Relaxed structures: ZrNi2Ge3

In ZrNi2Ge3, one Ge atom in 12 (5-fold site) was replaced by As or Bi. All runs used one cell of 24 atoms, in which the atoms and the lattice relaxed.

ZrNi2Ge3 (I4/mmm), relaxed in r2SCAN+SOC:
{"group": "I4/mmm", "cell": {"a": 3.918, "c": 23.907}, "sites": [["Ge", "4e", 0, 0, 0.3044], ["Ge", "8g", 0, 0.5, 0.0519], ["Ni", "4d", 0, 0.5, 0.25], ["Ni", "4e", 0, 0, 0.3993], ["Zr", "4e", 0, 0, 0.1537]]}

As substituting for Ge (5-fold site) in ZrNi2Ge3 (I4/mmm), 1 in 12, relaxed in r2SCAN:
24
Lattice="-3.9213 3.9213 0 -3.9218 -3.9218 0 1.9609 1.9609 11.9143" pbc="T T T"
Ge -3.92 -1.959 1.235
Ge -5.881 0.001 1.235
Ge -1.962 -0.002 1.235
Ge -3.923 1.959 1.235
Ni -1.961 -1.961 2.403
Ni -1.961 1.961 2.396
Zr 0 0 3.62
Zr -3.922 0 3.66
Ge -1.961 -1.961 4.67
Ge -1.961 1.961 4.666
Ni -1.952 0.001 5.967
Ni -3.921 1.97 5.967
Ni -0.001 1.952 5.967
Ni -1.97 3.921 5.967
Ge -3.922 0 7.238
As 0 0 7.243
Zr -1.961 -1.961 8.284
Zr -1.961 1.961 8.285
Ni -3.922 0 9.508
Ni 0 0 9.494
Ge -1.96 -0.001 10.674
Ge -3.922 1.961 10.674
Ge 0.001 1.96 10.674
Ge -1.961 3.922 10.674

As substituting for Ge (5-fold site) in ZrNi2Ge3 (I4/mmm), 1 in 12, relaxed in PBEsol:
24
Lattice="-3.8987 3.8987 0 -3.8991 -3.8991 0 1.9496 1.9496 11.8918" pbc="T T T"
Ge -3.897 -1.948 1.235
Ge -5.847 0.001 1.235
Ge -1.951 -0.002 1.235
Ge -3.901 1.948 1.235
Ni -1.95 -1.95 2.413
Ni -1.949 1.949 2.407
Zr -3.899 0 3.64
Zr 0 0 3.607
Ge -1.95 -1.95 4.665
Ge -1.949 1.949 4.661
Ni -1.939 0.001 5.957
Ni -0.001 1.939 5.957
Ni -3.898 1.96 5.957
Ni -1.96 3.898 5.957
Ge -3.899 0 7.221
As 0 0 7.224
Zr -1.95 -1.95 8.273
Zr -1.949 1.949 8.274
Ni -3.899 0 9.477
Ni 0 0 9.461
Ge -1.949 -0.001 10.653
Ge -3.899 1.95 10.653
Ge 0.001 1.949 10.653
Ge -1.95 3.899 10.653

As substituting for Ge (5-fold site) in ZrNi2Ge3 (I4/mmm), 1 in 12, relaxed in r2SCAN+SOC:
24
Lattice="-3.9207 3.9207 0 -3.921 -3.921 0 1.9605 1.9605 11.9165" pbc="T T T"
Ge -3.92 -1.959 1.235
Ge -5.879 0.001 1.235
Ge -1.962 -0.002 1.235
Ge -3.922 1.958 1.235
Ni -1.961 -1.961 2.402
Ni -1.96 1.96 2.397
Zr 0 0 3.62
Zr -3.921 0 3.659
Ge -1.961 -1.961 4.669
Ge -1.96 1.96 4.666
Ni -1.951 0 5.968
Ni -3.92 1.97 5.968
Ni 0 1.951 5.968
Ni -1.97 3.92 5.968
Ge -3.921 0 7.24
As 0 0 7.246
Zr -1.961 -1.961 8.286
Zr -1.96 1.96 8.288
Ni -3.921 0 9.509
Ni 0 0 9.498
Ge -1.961 -0.001 10.676
Ge -3.922 1.96 10.676
Ge 0.001 1.961 10.676
Ge -1.96 3.922 10.676

As substituting for Ge (5-fold site) in ZrNi2Ge3 (I4/mmm), 1 in 12, relaxed in HSE06:
24
Lattice="-3.9119 3.9119 0 -3.9116 -3.9116 0 1.9558 1.9558 11.8918" pbc="T T T"
Ge -3.91 -1.956 1.233
Ge -5.867 0.002 1.233
Ge -1.956 -0.002 1.233
Ge -3.914 1.956 1.233
Ni -1.956 -1.956 2.399
Ni -1.956 1.956 2.392
Zr 0 0 3.643
Zr -3.912 0 3.681
Ge -1.956 -1.956 4.666
Ge -1.956 1.956 4.662
Ni -1.944 0.001 5.959
Ni -0.001 1.944 5.959
Ni -3.911 1.968 5.959
Ni -1.968 3.911 5.959
Ge -3.912 0 7.218
As 0 0 7.224
Zr -1.956 -1.956 8.236
Zr -1.956 1.956 8.236
Ni -3.912 0 9.49
Ni 0 0 9.475
Ge -1.956 0 10.653
Ge -3.912 1.956 10.653
Ge 0 1.956 10.653
Ge -1.956 3.912 10.653

Bi substituting for Ge (5-fold site) in ZrNi2Ge3 (I4/mmm), 1 in 12, relaxed in r2SCAN:
24
Lattice="-3.9652 3.9652 0 -3.9663 -3.9663 0 1.9831 1.9831 12.0699" pbc="T T T"
Ge -3.968 -1.983 1.264
Ge -5.948 -0.003 1.264
Ge -1.983 0.001 1.264
Ge -3.964 1.982 1.264
Ni -1.983 -1.983 2.399
Ni -1.983 1.983 2.405
Zr 0 0 3.63
Zr -3.966 -0.001 3.654
Ge -1.983 -1.983 4.672
Ge -1.983 1.983 4.676
Ni -3.965 -1.845 5.926
Ni -5.811 0 5.926
Ni -2.121 -0.001 5.926
Ni -3.967 1.844 5.926
Bi 0 0 7.295
Ge -3.966 -0.001 7.394
Zr -1.983 -1.983 8.539
Zr -1.983 1.983 8.54
Ni -3.966 -0.001 9.671
Ni 0 0 9.775
Ge -2 -0.002 10.857
Ge -3.967 1.965 10.857
Ge 0.002 2 10.857
Ge -1.965 3.967 10.857

Bi substituting for Ge (5-fold site) in ZrNi2Ge3 (I4/mmm), 1 in 12, relaxed in PBEsol:
24
Lattice="-3.9413 3.9413 0 -3.9421 -3.9421 0 1.971 1.971 12.0472" pbc="T T T"
Ge -3.943 -1.971 1.264
Ge -5.912 -0.002 1.264
Ge -1.971 0.001 1.264
Ge -3.94 1.97 1.264
Ni -1.971 -1.971 2.409
Ni -1.971 1.971 2.415
Zr -3.942 0 3.64
Zr 0 0 3.624
Ge -1.971 -1.971 4.668
Ge -1.971 1.971 4.671
Ni -3.941 -1.836 5.918
Ni -5.777 0 5.918
Ni -2.106 -0.001 5.918
Ni -3.942 1.835 5.918
Bi 0 0 7.281
Ge -3.942 0 7.382
Zr -1.971 -1.971 8.507
Zr -1.971 1.971 8.51
Ni -3.942 0 9.643
Ni 0 0 9.741
Ge -1.987 -0.002 10.836
Ge -3.943 1.955 10.836
Ge 0.002 1.987 10.836
Ge -1.955 3.943 10.836

Bi substituting for Ge (5-fold site) in ZrNi2Ge3 (I4/mmm), 1 in 12, relaxed in r2SCAN+SOC:
24
Lattice="-3.9647 3.9647 0 -3.9657 -3.9657 0 1.9829 1.9829 12.0688" pbc="T T T"
Ge -3.967 -1.982 1.264
Ge -5.947 -0.003 1.264
Ge -1.983 0.002 1.264
Ge -3.963 1.981 1.264
Ni -1.983 -1.983 2.398
Ni -1.982 1.982 2.405
Zr 0 0 3.626
Zr -3.965 -0.001 3.655
Ge -1.983 -1.983 4.67
Ge -1.982 1.982 4.675
Ni -3.964 -1.846 5.925
Ni -5.811 0 5.925
Ni -2.119 -0.001 5.925
Ni -3.966 1.845 5.925
Bi 0 0 7.298
Ge -3.965 -0.001 7.393
Zr -1.983 -1.983 8.54
Zr -1.982 1.982 8.542
Ni -3.965 -0.001 9.669
Ni 0 0 9.776
Ge -2 -0.002 10.856
Ge -3.967 1.964 10.856
Ge 0.002 2 10.856
Ge -1.964 3.967 10.856

Bi substituting for Ge (5-fold site) in ZrNi2Ge3 (I4/mmm), 1 in 12, relaxed in HSE06:
24
Lattice="-3.9549 3.9549 0 -3.9554 -3.9554 0 1.9777 1.9777 12.0364" pbc="T T T"
Ge -3.956 -1.978 1.261
Ge -5.933 -0.001 1.261
Ge -1.978 0.001 1.261
Ge -3.954 1.977 1.261
Ni -1.978 -1.978 2.395
Ni -1.977 1.977 2.398
Zr 0 0 3.628
Zr -3.955 0 3.655
Ge -1.978 -1.978 4.673
Ge -1.977 1.977 4.674
Ni -3.955 -1.854 5.918
Ni -5.808 0 5.918
Ni -2.102 0 5.918
Ni -3.955 1.853 5.918
Bi 0 0 7.276
Ge -3.955 0 7.358
Zr -1.978 -1.978 8.491
Zr -1.977 1.977 8.497
Ni -3.955 0 9.64
Ni 0 0 9.745
Ge -1.995 -0.003 10.823
Ge -3.958 1.96 10.823
Ge 0.003 1.995 10.823
Ge -1.96 3.958 10.823
